Relaxed structures from a DFT study of an O vacancy near the interface of amorphous Al2O3 on β-Ga2O3(-201)

They can include metastable forms and reference structures, such as a clean host or a free molecule. Learned potentials proposed many of the starting structures, and made any amorphous part.

A periodic cell (Al96Ga120O323, charge +1, net moment 1 μB), relaxed in HSE06:
539
Lattice="10.9108 10.5813 0 -10.2616 10.5813 0 0 0 25.3893" pbc="T T T"
Al 0.482 9.943 0.034
Al 0.778 20.518 0.028
Ga -4.605 8.701 0.125
Ga 5.963 8.699 0.118
Ga 3.655 6.681 0.224
Ga 4.007 17.26 0.217
Ga -2.431 10.776 0.331
Ga -0.722 2.262 0.351
Ga 1.666 4.256 0.428
Ga 8.152 10.736 0.423
Ga -0.346 12.89 0.389
Ga 2.032 14.851 0.426
O 3.346 4.878 0.841
O -5.132 6.97 0.773
O 5.422 6.972 0.795
O 3.716 15.456 0.813
O -2.976 9.147 1.011
O 7.596 9.091 1.031
O 0.977 2.686 1.076
O 0.383 5.537 1.065
O -5.824 9.987 1.094
O 4.752 9.971 1.104
O -0.688 11.104 1.125
O -3.512 12.2 1.07
O 1.341 13.278 1.073
O 0.726 16.109 1.065
O -2.203 6.161 1.158
O 9.912 11.056 1.174
O 4.204 12.504 1.241
O 6.529 14.611 1.157
O -4.146 14.708 1.212
O -1.876 16.737 1.181
O 2.592 7.716 1.293
O -0.106 8.536 1.309
O -8.746 10.44 1.321
O 1.832 10.448 1.317
O 6.971 12.028 1.261
O -6.379 12.493 1.271
O 2.932 18.284 1.286
O 0.222 19.085 1.32
O -1.775 3.403 1.413
O -1.445 14.017 1.415
Ga -4.129 5.907 2.015
Ga -5.976 14.401 2.146
Ga 4.67 14.365 2.088
Ga -3.85 16.53 2.067
Ga -1.907 8.069 2.17
Ga -7.4 9.282 2.171
Ga 3.208 9.297 2.168
Ga -8.225 12.2 2.241
Ga 2.413 12.21 2.242
Ga 1.359 17.782 2.25
Ga -1.579 18.626 2.185
Ga 1.025 7.214 2.257
Ga 5.389 11.395 2.417
Ga -1.212 4.971 2.474
Ga -5.294 11.392 2.475
Ga -2.973 13.518 2.481
Ga 7.59 13.501 2.477
Ga -0.891 15.571 2.505
Ga 0.253 10.136 2.626
Ga 0.566 20.703 2.631
O -3.475 7.408 3.123
O 5.261 15.924 3.111
O 2.742 3.224 3.18
O 4.907 5.348 3.172
O 7.104 7.395 3.162
O 3.087 13.821 3.157
O -0.699 6.746 3.254
O -6.988 10.975 3.322
O 3.63 10.986 3.301
O -4.743 13.106 3.313
O 5.825 13.128 3.334
O -0.373 17.319 3.272
O -2.924 4.665 3.356
O 2.059 6.048 3.433
O -6.301 8.211 3.407
O 4.277 8.21 3.424
O 1.472 8.856 3.414
O -1.344 9.493 3.426
O 9.24 9.47 3.447
O -2.612 15.242 3.368
O 2.4 16.63 3.426
O 1.801 19.43 3.412
O 0.599 1.098 3.478
O -4.134 10.291 3.459
O 6.446 10.276 3.511
O 0.932 11.693 3.459
O -0.073 3.946 3.566
O -1.936 12.366 3.575
O 8.639 12.364 3.598
O 0.259 14.53 3.567
Ga 3.753 6.536 3.99
Ga -4.604 8.568 4.003
Ga 5.971 8.566 4.031
Ga 4.109 17.099 3.958
Ga 1.639 4.383 4.085
Ga 1.982 14.961 4.073
Ga -0.595 2.287 4.157
Ga -2.48 10.713 4.15
Ga 8.108 10.703 4.162
Ga -0.259 12.872 4.156
Ga -0.827 6.893 5.135
Ga -3.023 4.78 5.211
Ga -7.079 11.108 5.19
Ga 3.521 11.111 5.166
Ga -4.88 13.238 5.195
Ga 5.705 13.24 5.198
Ga -2.705 15.362 5.226
Ga -0.507 17.474 5.151
Ga 1.38 8.967 5.26
Ga 1.701 19.543 5.257
O -1.316 5.217 5.718
O 0.855 7.287 5.736
O -7.52 9.431 5.746
O 3.07 9.438 5.748
O -5.362 11.543 5.688
O 5.222 11.55 5.712
O -3.182 13.666 5.735
O 7.402 13.674 5.744
O -0.995 15.794 5.721
O 1.179 17.864 5.737
O 1.496 4.497 5.943
O -4.171 5.971 5.95
O 3.662 6.618 5.884
O -1.972 8.067 5.947
O -4.715 8.725 5.881
O 5.862 8.719 5.907
O -6.032 14.425 5.949
O 4.553 14.43 5.948
O 1.822 15.077 5.935
O 3.999 17.196 5.861
O -0.715 2.401 6.002
O 0.207 10.179 5.985
O 8.011 10.848 6
O -2.578 10.85 5.986
O -8.204 12.306 5.981
O 2.387 12.303 5.969
O -0.392 12.98 5.997
O -3.852 16.551 5.964
O -1.653 18.645 5.962
O 0.533 20.755 5.993
Ga -6.488 8.357 6.944
Ga 5.179 15.974 6.944
Ga 0.497 1.145 7
Ga 2.678 3.264 6.986
Ga -0.3 4.155 6.996
Ga 4.851 5.391 6.955
Ga 1.896 6.246 6.972
Ga -3.53 7.502 6.954
Ga 7.051 7.502 6.972
Ga 4.096 8.366 6.959
Ga -1.354 9.6 6.986
Ga 9.231 9.599 6.996
Ga -4.331 10.492 6.971
Ga 6.255 10.497 6.983
Ga 0.828 11.728 6.991
Ga -2.157 12.62 7.019
Ga 8.428 12.622 7.02
Ga 3.005 13.844 6.976
Ga 0.026 14.734 6.994
Ga 2.224 16.822 6.964
O 2.848 18.373 7.948
O 0.915 2.914 8.001
O -1.863 3.591 8.005
O 3.105 5.032 7.993
O 0.342 5.677 7.998
O -5.307 7.141 7.972
O 5.275 7.137 7.985
O 2.519 7.797 7.956
O -3.129 9.242 7.985
O 7.456 9.242 7.998
O -5.877 9.909 7.957
O 4.709 9.911 7.974
O -0.951 11.37 8.004
O 9.638 11.371 8.01
O -3.725 12.041 7.987
O 6.864 12.045 7.997
O 1.239 13.493 7.995
O -1.54 14.17 8.001
O 3.43 15.617 7.988
O 0.667 16.256 7.996
O -2.5 6.435 8.211
O -0.315 8.533 8.216
O -8.717 10.649 8.219
O 1.867 10.654 8.217
O -6.535 12.775 8.206
O 4.048 12.781 8.208
O -4.367 14.906 8.213
O 6.218 14.912 8.211
O -2.175 17.012 8.22
O 0.012 19.11 8.222
Ga -3.012 4.777 8.806
Ga -0.811 6.863 8.795
Ga 1.378 8.975 8.779
Ga -7.022 11.094 8.767
Ga 3.561 11.101 8.767
Ga -4.859 13.235 8.794
Ga 5.726 13.241 8.793
Ga -2.687 15.353 8.81
Ga -0.484 17.439 8.8
Ga 1.707 19.549 8.778
Ga -5.407 7.252 9.845
Ga 0.797 3.041 9.864
Ga 2.99 5.148 9.868
Ga 5.18 7.251 9.855
Ga -3.231 9.362 9.854
Ga 7.356 9.361 9.865
Ga -1.059 11.49 9.866
Ga 9.528 11.489 9.871
Ga 1.121 13.624 9.86
Ga 3.313 15.732 9.862
O 0.316 1.353 10.405
O 2.501 3.464 10.401
O 4.683 5.582 10.432
O -3.716 7.683 10.414
O 6.871 7.681 10.423
O -1.54 9.805 10.407
O 9.048 9.804 10.414
O 0.639 11.936 10.401
O 2.823 14.049 10.399
O 5.006 16.166 10.425
O -0.361 4.234 10.637
O -6.571 8.435 10.62
O 4.015 8.434 10.626
O 1.263 9.088 10.635
O -4.391 10.567 10.613
O 6.195 10.567 10.619
O -7.131 11.214 10.625
O 3.453 11.216 10.625
O -2.216 12.688 10.636
O 8.371 12.688 10.64
O -0.038 14.815 10.637
O 1.59 19.667 10.635
O -3.106 4.892 10.671
O 1.839 6.333 10.671
O -0.91 6.988 10.659
O -4.959 13.348 10.655
O 5.626 13.352 10.655
O -2.782 15.471 10.675
O 2.161 16.916 10.671
O -0.586 17.567 10.664
Ga -5.938 9.98 11.624
Ga 4.648 9.982 11.626
Ga -8.903 10.858 11.632
Ga 1.683 10.86 11.63
Ga -3.775 12.105 11.645
Ga 6.811 12.108 11.648
Ga -1.914 3.655 11.659
Ga 0.265 5.762 11.685
Ga -2.691 6.63 11.711
Ga 2.462 7.87 11.665
Ga -0.497 8.734 11.666
Ga -6.723 12.989 11.667
Ga 3.862 12.993 11.665
Ga -1.589 14.235 11.658
Ga -4.556 15.108 11.715
Ga 6.028 15.111 11.711
Ga 0.589 16.344 11.688
Ga -2.365 17.21 11.718
Ga 2.788 18.451 11.663
Ga -0.171 19.314 11.671
O 0.118 10.291 12.618
O -8.275 12.392 12.63
O 2.309 12.394 12.629
O 0.445 20.871 12.622
O -4.261 6.071 12.695
O -2.06 8.178 12.653
O -7.706 9.608 12.668
O 2.88 9.61 12.665
O -5.525 11.751 12.715
O 5.06 11.754 12.714
O -3.328 13.877 12.738
O 7.257 13.88 12.736
O -6.132 14.54 12.658
O 4.451 14.545 12.655
O -3.936 16.65 12.701
O -1.734 18.759 12.66
O -0.869 2.579 12.836
O -1.463 5.416 12.77
O 0.688 7.536 12.783
O -4.901 8.911 12.834
O 5.685 8.912 12.838
O -2.739 11.028 12.839
O 7.848 11.028 12.841
O -0.546 13.161 12.836
O -1.139 15.995 12.777
O 1.011 18.117 12.788
O 1.302 4.676 12.854
O 1.625 15.26 12.858
O 3.469 6.842 12.954
O 3.791 17.425 12.953
Ga -1.042 11.483 13.347
Ga 9.545 11.483 13.35
Ga 0.825 2.999 13.39
Ga -3.218 9.352 13.411
Ga 7.369 9.353 13.416
Ga 1.148 13.582 13.389
Ga 2.97 5.148 13.456
Ga -5.422 7.271 13.462
Ga 5.166 7.271 13.466
Ga 3.293 15.731 13.459
Al -7.788 9.723 14.438
Al 2.802 9.725 14.434
Al -5.586 11.783 14.519
Al 5.001 11.785 14.518
Al -3.369 13.953 14.535
Al 7.217 13.955 14.535
Al -1.439 5.487 14.593
Al 0.568 7.634 14.597
Al -1.113 16.064 14.601
Al 0.889 18.217 14.602
O -6.131 10.145 14.942
O 4.456 10.148 14.941
O -3.958 12.332 15.002
O 6.628 12.333 15
O -2.035 3.868 15.072
O 0.196 5.967 15.112
O -8.959 10.815 15.147
O 1.627 10.816 15.139
O -1.712 14.444 15.082
O 0.521 16.549 15.121
O 0.746 2.9 15.217
O 2.172 8.228 15.152
O -1.17 11.553 15.184
O 9.418 11.554 15.187
O 1.067 13.478 15.216
O -4.587 15.1 15.215
O 5.997 15.102 15.21
O 2.491 18.811 15.161
O 2.885 5.028 15.263
O -2.564 6.668 15.313
O -5.237 7.367 15.306
O 5.353 7.366 15.311
O -3.315 9.484 15.252
O 7.275 9.482 15.257
O 3.208 15.617 15.267
O -2.234 17.246 15.323
O -0.594 8.745 15.395
O -6.727 12.878 15.363
O 3.859 12.885 15.355
O -0.269 19.328 15.407
Al -4.143 6.062 15.913
Al -3.815 16.642 15.919
Al -8.4 12.281 16.006
Al 2.192 12.283 15.994
Al -2.945 11.24 16.106
Al 7.642 11.248 16.113
Al -6.192 14.467 16.102
Al 4.393 14.472 16.103
Al -0.936 2.721 16.206
Al -5.016 9.045 16.161
Al 5.578 9.045 16.163
Al -0.079 10.344 16.163
Al 10.506 10.348 16.175
Al -0.607 13.297 16.209
Al 1.373 5.144 16.439
Al -2.122 8.284 16.418
Al 8.468 8.284 16.429
Al 1.697 15.736 16.451
Al 2.352 8.299 16.953
Al 2.663 18.889 16.963
O 0.116 1.366 17.122
O -4.61 10.695 17.062
O 5.979 10.696 17.058
O 0.443 11.939 17.119
O -2.277 12.814 17.075
O 8.305 12.831 17.06
O -0.088 4.161 17.18
O -1.857 10.191 17.229
O 8.727 10.2 17.238
O 0.236 14.74 17.186
O 1.513 6.773 17.335
O -3.831 8.068 17.331
O 6.764 8.068 17.34
O -6.634 9.037 17.256
O 3.96 9.035 17.253
O 2.673 4.18 17.436
O -3.656 5.239 17.386
O 1.051 9.441 17.437
O 2.992 14.764 17.436
O -3.331 15.82 17.395
O 1.83 17.362 17.356
O -7.651 11.606 17.547
O 2.945 11.603 17.529
O 1.368 20.035 17.456
O -1.274 7.176 17.696
O -5.156 14.083 17.671
O 5.425 14.091 17.67
O -0.952 17.764 17.718
Al -6.164 10.708 17.909
Al 4.43 10.707 17.907
Al -3.281 13.974 18.077
Al 7.304 13.975 18.077
Al -9.179 11.002 18.283
Al 1.426 10.986 18.255
Al -2.381 5.934 18.35
Al -2.058 16.517 18.365
Al 3.829 4.105 18.728
Al 0.331 7.388 18.663
Al 4.148 14.693 18.73
Al 0.652 17.987 18.7
Al -2.465 11.115 18.798
Al 8.122 11.108 18.816
Al -0.366 4.092 18.907
Al -0.048 14.678 18.912
O -2.117 4.249 18.968
O -1.798 14.825 18.975
Al -3.962 8.258 19.1
Al 6.644 8.259 19.11
O -3.629 12.49 19.173
O 6.955 12.487 19.163
O 0.121 5.73 19.549
O 2.134 7.882 19.616
O 0.423 16.313 19.573
O 2.427 18.475 19.639
O 4.205 5.54 19.677
O -3.11 6.791 19.713
O -5.662 8.329 19.713
O 4.942 8.329 19.707
O -3.033 9.617 19.688
O 7.554 9.619 19.708
O -5.889 11.012 19.663
O 4.698 11.013 19.658
O 4.5 16.135 19.677
O -2.787 17.365 19.736
O 0.463 2.866 19.86
O -0.261 8.559 19.893
O 1.502 10.742 19.926
O -1.122 11.242 19.893
O 9.462 11.258 19.9
O 0.773 13.446 19.869
O 0.044 19.157 19.929
O -9.099 10.753 19.954
O -6.76 13.514 20.012
O 3.81 13.512 20.002
Al 3.638 7.159 20.111
Al 3.933 17.748 20.124
Al -5.038 12.626 20.277
Al 5.546 12.636 20.274
Al 1.94 3.057 20.815
Al 1.263 9.072 20.807
Al -1.518 9.56 20.81
Al -6.174 9.701 20.792
Al 4.429 9.699 20.786
Al 2.262 13.641 20.815
Al 1.557 19.687 20.836
Al -0.065 1.268 20.903
Al 9.06 9.594 20.867
Al 0.287 11.837 20.853
O -4.431 14.27 21.02
O 6.135 14.29 20.975
Al 0.325 5.805 21.295
Al 5.356 15.87 21.345
Al 0.633 16.371 21.32
Al 5.043 5.28 21.356
Al -2.603 6.472 21.381
Al -2.276 17.051 21.407
O 1.667 4.649 21.663
O 1.984 15.223 21.669
O -1.348 5.222 21.831
O -6.495 6.854 21.81
O 4.12 6.854 21.797
O -7.673 9.415 21.764
O 2.925 9.416 21.751
O -1.931 8.009 21.896
O 0.059 10.188 21.87
O 1.877 12.394 21.945
O -1.044 15.765 21.867
O -1.616 18.587 21.928
O 0.34 20.813 21.922
O 1.57 1.821 21.956
O 0.909 7.303 21.993
O -4.852 12.021 21.979
O 5.731 12.044 21.972
O 1.212 17.865 22.017
O -4.176 6.237 22.082
O -5.041 9.309 22.079
O 5.546 9.307 22.086
O -3.838 16.779 22.121
O -1.095 2.199 22.246
O -2.409 10.496 22.333
O 8.145 10.52 22.334
O -0.789 12.728 22.28
Al -4.078 10.62 22.735
O 4.285 4.405 22.771
Al -5.107 7.642 22.821
Al 5.49 7.635 22.829
Al 6.484 10.639 22.75
Al -4.7 13.663 22.764
Al 5.93 13.705 22.76
O 4.613 14.982 22.766
Al -1.702 3.726 22.902
Al -1.379 14.258 22.931
Al -0.874 11.095 23.121
Al 2.64 4.754 23.166
Al 9.588 11.215 23.215
Al 2.974 15.344 23.16
O -3.4 3.69 23.493
Al 3.107 9.407 23.541
Al -1.963 8.296 23.637
Al -7.504 9.396 23.552
O -3.065 14.063 23.611
Al 1.72 1.719 23.678
Al 0.975 7.368 23.723
Al 2.064 12.305 23.668
Al 1.285 17.933 23.743
Al -1.641 18.871 23.671
O -3.67 8.004 23.98
O 6.912 7.964 23.997
O 2.038 3.411 24.149
O -7.239 11.094 24.108
O 3.371 11.112 24.095
O 2.375 13.993 24.14
O 2.189 6.13 24.213
O -0.729 7.054 24.232
O -6.32 8.165 24.187
O 4.26 8.154 24.183
O 2.513 16.703 24.222
O -0.415 17.602 24.249
O 1.527 8.951 24.253
O 0.556 11.598 24.337
O 1.837 19.515 24.267
O 0.228 1.024 24.364
O -0.849 4.159 24.41
O -1.147 9.73 24.379
O 9.413 9.719 24.409
O -5.177 13.046 24.414
O 5.589 12.993 24.407
O -0.534 14.696 24.436
O 6.184 10.495 24.503
O -4.374 10.559 24.493
O 8.579 12.252 24.685
Al 4.805 11.552 25.148
Al 7.134 13.458 25.148
Al -5.824 11.531 25.159
Al -1.017 5.671 25.293
Al -3.747 13.606 25.251
Al -0.692 16.23 25.32
